Relaxed crystal structures

CuSeS (P213), relaxed in r2SCAN:
{"group": "P2_13", "cell": {"a": 5.961}, "sites": [["Cu", "4a", 0.0124, 0.0124, 0.0124], ["Se", "4a", 0.3916, 0.3916, 0.3916], ["S", "4a", 0.6032, 0.6032, 0.6032]]}

TaSeS (P63mc), relaxed in r2SCAN:
{"group": "P6_3mc", "cell": {"a": 3.406, "c": 13.094}, "sites": [["Ta", "2a", 0, 0, 0.25], ["S", "2b", "1/3", "2/3", 0.3647], ["Se", "2b", "1/3", "2/3", 0.1195]]}

NaNiSe (P4/nmm), relaxed in r2SCAN:
{"group": "P4/nmm", "origin": 2, "cell": {"a": 3.935, "c": 6.877}, "sites": [["Ni", "2a", 0.75, 0.25, 0], ["Se", "2c", 0.25, 0.25, 0.2151], ["Na", "2c", 0.25, 0.25, 0.6598]]}

NaPdSe (P4/nmm), relaxed in r2SCAN:
{"group": "P4/nmm", "origin": 2, "cell": {"a": 4.218, "c": 6.793}, "sites": [["Pd", "2a", 0.75, 0.25, 0], ["Se", "2c", 0.25, 0.25, 0.2293], ["Na", "2c", 0.25, 0.25, 0.6667]]}

TaSeS (P21/m), relaxed in r2SCAN:
{"group": "P2_1/m", "cell": {"a": 5.956, "b": 3.449, "c": 6.439, "beta": 90.58}, "sites": [["Ta", "2e", 0.2588, 0.25, 0.0001], ["S", "2e", 0.5879, 0.25, 0.2327], ["Se", "2e", 0.9146, 0.25, 0.745]]}

TaSeS (R3m), relaxed in r2SCAN:
{"group": "R3m", "cell": {"a": 3.422, "c": 38.411}, "sites": [["Ta", "3a", 0, 0, 0], ["Ta", "3a", 0, 0, 0.1656], ["S", "3a", 0, 0, 0.7055], ["Se", "3a", 0, 0, 0.6224], ["Se", "3a", 0, 0, 0.4552], ["S", "3a", 0, 0, 0.8707]]}

YSeS (P4/nmm), relaxed in r2SCAN:
{"group": "P4/nmm", "origin": 2, "cell": {"a": 3.986, "c": 8.07}, "sites": [["Se", "2a", 0.75, 0.25, 0], ["Y", "2c", 0.25, 0.25, 0.2857], ["S", "2c", 0.25, 0.25, 0.6311]]}

LiYSe (R-3m), relaxed in r2SCAN:
{"group": "R-3m", "cell": {"a": 3.974, "c": 30.12}, "sites": [["Y", "6c", 0, 0, 0.3791], ["Se", "6c", 0, 0, 0.1079], ["Li", "6c", 0, 0, 0.1956]]}

HgGaSe (P3m1), relaxed in r2SCAN:
{"group": "P3m1", "cell": {"a": 3.744, "c": 13.994}, "sites": [["Ga", "1b", "1/3", "2/3", 0.093], ["Ga", "1b", "1/3", "2/3", 0.9187], ["Se", "1a", 0, 0, 0.1765], ["Se", "1a", 0, 0, 0.8353], ["Hg", "1b", "1/3", "2/3", 0.4133], ["Hg", "1c", "2/3", "1/3", 0.5998]]}

TlGaSe (P-3m1), relaxed in r2SCAN:
{"group": "P-3m1", "cell": {"a": 3.727, "c": 27.944}, "sites": [["Se", "2d", "1/3", "2/3", 0.0647], ["Ga", "2d", "2/3", "1/3", 0.1067], ["Ga", "2d", "2/3", "1/3", 0.1939], ["Se", "2d", "1/3", "2/3", 0.2362], ["Tl", "2d", "2/3", "1/3", 0.3608], ["Tl", "2d", "1/3", "2/3", 0.4555]]}

NbSeS (Cm), relaxed in r2SCAN:
{"group": "Cm", "cell": {"a": 18.103, "b": 3.47, "c": 8.814, "beta": 134.86}, "sites": [["Nb", "2a", 0, 0, 0], ["Nb", "2a", 0.6474, 0, -0.0009], ["Nb", "2a", 0.3482, 0, 0.0002], ["S", "2a", 0.9722, 0, 0.2449], ["S", "2a", 0.6333, 0, 0.2496], ["S", "2a", 0.0242, 0, 0.7511], ["Se", "2a", 0.3021, 0, 0.2371], ["Se", "2a", 0.352, 0, 0.7214], ["Se", "2a", 0.6933, 0, 0.7622]]}

TaSeS (R3m), relaxed in r2SCAN:
{"group": "R3m", "cell": {"a": 3.41, "c": 37.981}, "sites": [["Ta", "3a", 0, 0, 0], ["Ta", "3a", 0, 0, 0.1661], ["S", "3a", 0, 0, 0.7068], ["S", "3a", 0, 0, 0.6264], ["Se", "3a", 0, 0, 0.4555], ["Se", "3a", 0, 0, 0.8766]]}

TaSeS (P63/mmc), relaxed in r2SCAN:
{"group": "P6_3/mmc", "cell": {"a": 3.411, "c": 25.25}, "sites": [["Ta", "2a", 0, 0, 0], ["Ta", "2b", 0, 0, 0.25], ["Se", "4f", "1/3", "2/3", 0.066], ["S", "4f", "2/3", "1/3", 0.1896]]}
